Relaxed structures: Fm-3m TiC(100) on R-3m Bi(0001)

9 cells of TiC(100) on 5 of Bi(0001), with [001] along [1-210]; the film is strained by +4.6% and +0.6% in the plane and −1.0% along its normal. The learned potential PET-MAD placed the film on the substrate, for up to three pairs of terminations. DFT then relaxed up to 6 Å on each side of the interface, with the rest of the substrate held and the rest of the film rigid, and the same atoms of each slab alone.

The interface (30 Bi, 54 C and 54 Ti atoms), relaxed in r2SCAN+rVV10:
138
Lattice="4.5237 0 0 -2.2618 19.5881 0 0 0 38.4" pbc="T T F"
Bi -0.006 2.616 7.629
Bi 2.256 6.534 7.629
Bi -0.006 10.451 7.629
Bi 2.256 14.369 7.629
Bi -0.006 18.286 7.629
Bi 4.516 0.007 9.229
Bi 2.254 3.924 9.229
Bi -0.007 7.842 9.229
Bi 2.254 11.76 9.229
Bi -0.007 15.677 9.229
Bi 2.259 1.305 11.776
Bi -0.003 5.222 11.776
Bi 2.259 9.14 11.776
Bi -0.003 13.058 11.776
Bi 2.259 16.975 11.776
Bi -0.002 2.633 13.369
Bi -0.003 10.452 13.368
Bi 2.259 14.362 13.381
Bi -0.003 18.306 13.403
Bi 2.259 6.516 13.457
Bi -0.006 15.675 15.568
Bi 2.254 3.903 15.68
Bi -0.011 7.867 15.749
Bi 2.259 11.758 15.861
Bi 2.256 19.518 15.952
Bi -0.007 5.235 17.213
Bi -0.003 13.177 17.315
Bi 2.255 16.821 17.299
Bi 2.257 1.288 17.594
Bi 2.253 9.141 17.552
C 2.277 0.726 20.066
C 0.013 2.931 20.11
C 2.275 5.102 20.116
C 0.014 7.271 20.122
C 2.277 9.458 20.064
C 0.014 11.621 20.109
C 2.275 13.804 20.109
C 0.013 15.981 20.113
C 2.276 18.162 20.115
Ti 0.013 0.74 20.199
Ti 2.276 2.958 20.209
Ti 0.014 5.102 20.203
Ti 2.276 7.248 20.215
Ti 0.013 9.451 20.201
Ti 2.276 11.65 20.2
Ti 0.014 13.807 20.207
Ti 2.276 15.978 20.202
Ti 0.014 18.135 20.21
C 0.014 0.747 22.23
C 2.276 2.92 22.24
C 2.276 7.277 22.241
C 0.014 9.454 22.232
C 2.276 11.626 22.234
C 0.014 18.158 22.238
Ti 2.275 0.746 22.278
Ti 0.014 2.926 22.27
C 0.014 5.099 22.257
Ti 2.276 5.099 22.284
Ti 0.014 7.273 22.273
Ti 2.276 9.454 22.282
Ti 0.014 11.63 22.268
C 0.014 13.805 22.253
Ti 2.276 13.809 22.276
Ti 0.014 15.975 22.278
C 2.276 15.98 22.251
Ti 2.276 18.153 22.272
Ti 0.014 0.746 24.392
C 2.275 0.747 24.37
C 0.013 2.921 24.382
Ti 2.276 2.921 24.398
Ti 0.014 5.099 24.396
C 2.275 5.099 24.383
C 0.013 7.277 24.385
Ti 2.276 7.276 24.399
Ti 0.014 9.452 24.393
C 2.275 9.452 24.37
C 0.013 11.629 24.381
Ti 2.276 11.631 24.394
Ti 0.014 13.801 24.398
C 2.275 13.801 24.382
C 0.013 15.983 24.384
Ti 2.276 15.983 24.397
Ti 0.014 18.156 24.394
C 2.275 18.157 24.38
C 0.016 0.745 26.53
Ti 2.274 0.747 26.523
Ti 0.012 2.923 26.523
C 2.277 2.921 26.53
C 0.016 5.098 26.53
Ti 2.274 5.1 26.523
Ti 0.012 7.276 26.523
C 2.277 7.274 26.53
C 0.016 9.451 26.53
Ti 2.274 9.453 26.523
Ti 0.012 11.629 26.523
C 2.277 11.627 26.53
C 0.016 13.804 26.53
Ti 2.274 13.805 26.523
Ti 0.012 15.982 26.523
C 2.277 15.98 26.53
C 0.016 18.157 26.53
Ti 2.274 18.158 26.523
Ti 0.015 0.746 28.65
C 2.274 0.745 28.662
C 0.012 2.922 28.662
Ti 2.277 2.923 28.65
Ti 0.015 5.099 28.65
C 2.274 5.098 28.662
C 0.012 7.275 28.662
Ti 2.277 7.276 28.65
Ti 0.015 9.452 28.65
C 2.274 9.451 28.662
C 0.012 11.628 28.662
Ti 2.277 11.628 28.65
Ti 0.015 13.805 28.65
C 2.274 13.804 28.662
C 0.012 15.98 28.662
Ti 2.277 15.981 28.65
Ti 0.015 18.158 28.65
C 2.274 18.157 28.662
Ti 2.276 0.745 30.714
Ti 0.014 2.922 30.714
Ti 2.276 5.098 30.714
Ti 0.014 7.274 30.714
Ti 2.276 9.451 30.714
Ti 0.014 11.627 30.714
Ti 2.276 13.804 30.714
Ti 0.014 15.98 30.714
Ti 2.276 18.157 30.714
C 0.014 0.746 30.806
C 2.276 2.922 30.806
C 0.014 5.099 30.806
C 2.276 7.275 30.806
C 0.014 9.452 30.806
C 2.276 11.628 30.806
C 0.014 13.805 30.806
C 2.276 15.981 30.806
C 0.014 18.157 30.806

The strained slab of Fm-3m TiC(100) alone (54 C and 54 Ti atoms), relaxed in r2SCAN+rVV10:
108
Lattice="4.5237 0 0 -2.2618 19.5881 0 0 0 24" pbc="T T F"
Ti 0.016 0.744 6.747
C 2.275 0.744 6.655
C 0.014 2.921 6.655
Ti 2.277 2.92 6.747
Ti 0.015 5.097 6.747
C 2.275 5.097 6.655
C 0.013 7.274 6.655
Ti 2.277 7.273 6.747
Ti 0.015 9.45 6.747
C 2.275 9.45 6.655
C 0.013 11.627 6.655
Ti 2.278 11.626 6.748
Ti 0.016 13.803 6.747
C 2.275 13.803 6.655
C 0.013 15.979 6.655
Ti 2.278 15.979 6.748
Ti 0.015 18.155 6.747
C 2.275 18.156 6.655
C 0.015 0.744 8.79
Ti 2.276 0.744 8.813
Ti 0.014 2.921 8.813
C 2.277 2.921 8.79
C 0.015 5.097 8.79
Ti 2.276 5.097 8.813
Ti 0.014 7.274 8.813
C 2.277 7.273 8.79
C 0.015 9.45 8.79
Ti 2.276 9.45 8.813
Ti 0.015 11.626 8.813
C 2.277 11.626 8.79
C 0.015 13.803 8.79
Ti 2.276 13.803 8.813
Ti 0.014 15.979 8.813
C 2.277 15.979 8.79
C 0.015 18.156 8.79
Ti 2.276 18.156 8.813
Ti 0.016 0.744 10.937
C 2.276 0.744 10.923
C 0.014 2.92 10.923
Ti 2.277 2.921 10.937
Ti 0.016 5.097 10.937
C 2.276 5.097 10.923
C 0.014 7.273 10.924
Ti 2.277 7.273 10.937
Ti 0.016 9.45 10.937
C 2.276 9.45 10.924
C 0.014 11.626 10.924
Ti 2.278 11.626 10.937
Ti 0.015 13.803 10.937
C 2.276 13.803 10.924
C 0.014 15.979 10.924
Ti 2.277 15.979 10.937
Ti 0.015 18.156 10.937
C 2.276 18.155 10.924
C 0.017 0.743 13.076
Ti 2.275 0.745 13.069
Ti 0.014 2.921 13.069
C 2.279 2.919 13.076
C 0.017 5.096 13.076
Ti 2.276 5.098 13.069
Ti 0.014 7.274 13.069
C 2.279 7.272 13.076
C 0.017 9.449 13.076
Ti 2.276 9.451 13.069
Ti 0.014 11.627 13.069
C 2.279 11.625 13.076
C 0.017 13.802 13.076
Ti 2.276 13.803 13.069
Ti 0.014 15.98 13.069
C 2.279 15.978 13.076
C 0.017 18.155 13.076
Ti 2.276 18.156 13.069
Ti 0.016 0.744 15.195
C 2.275 0.743 15.207
C 0.013 2.92 15.207
Ti 2.278 2.921 15.195
Ti 0.016 5.097 15.195
C 2.275 5.096 15.207
C 0.013 7.273 15.207
Ti 2.278 7.274 15.195
C 2.275 9.449 15.207
Ti 0.016 9.45 15.195
C 0.013 11.626 15.207
Ti 2.278 11.626 15.195
Ti 0.016 13.803 15.195
C 2.275 13.802 15.207
C 0.013 15.979 15.207
Ti 2.278 15.979 15.195
Ti 0.016 18.156 15.195
C 2.275 18.155 15.207
Ti 2.278 0.743 17.259
Ti 0.016 2.92 17.259
Ti 2.278 5.096 17.259
Ti 0.016 7.273 17.259
Ti 2.278 9.449 17.259
Ti 0.016 11.625 17.259
Ti 2.278 13.802 17.259
Ti 0.016 15.978 17.259
Ti 2.278 18.155 17.259
C 0.016 0.744 17.351
C 2.277 2.92 17.351
C 0.016 5.097 17.351
C 2.277 7.273 17.351
C 0.016 9.45 17.351
C 2.277 11.626 17.351
C 0.016 13.803 17.351
C 2.277 15.979 17.351
C 0.016 18.156 17.351
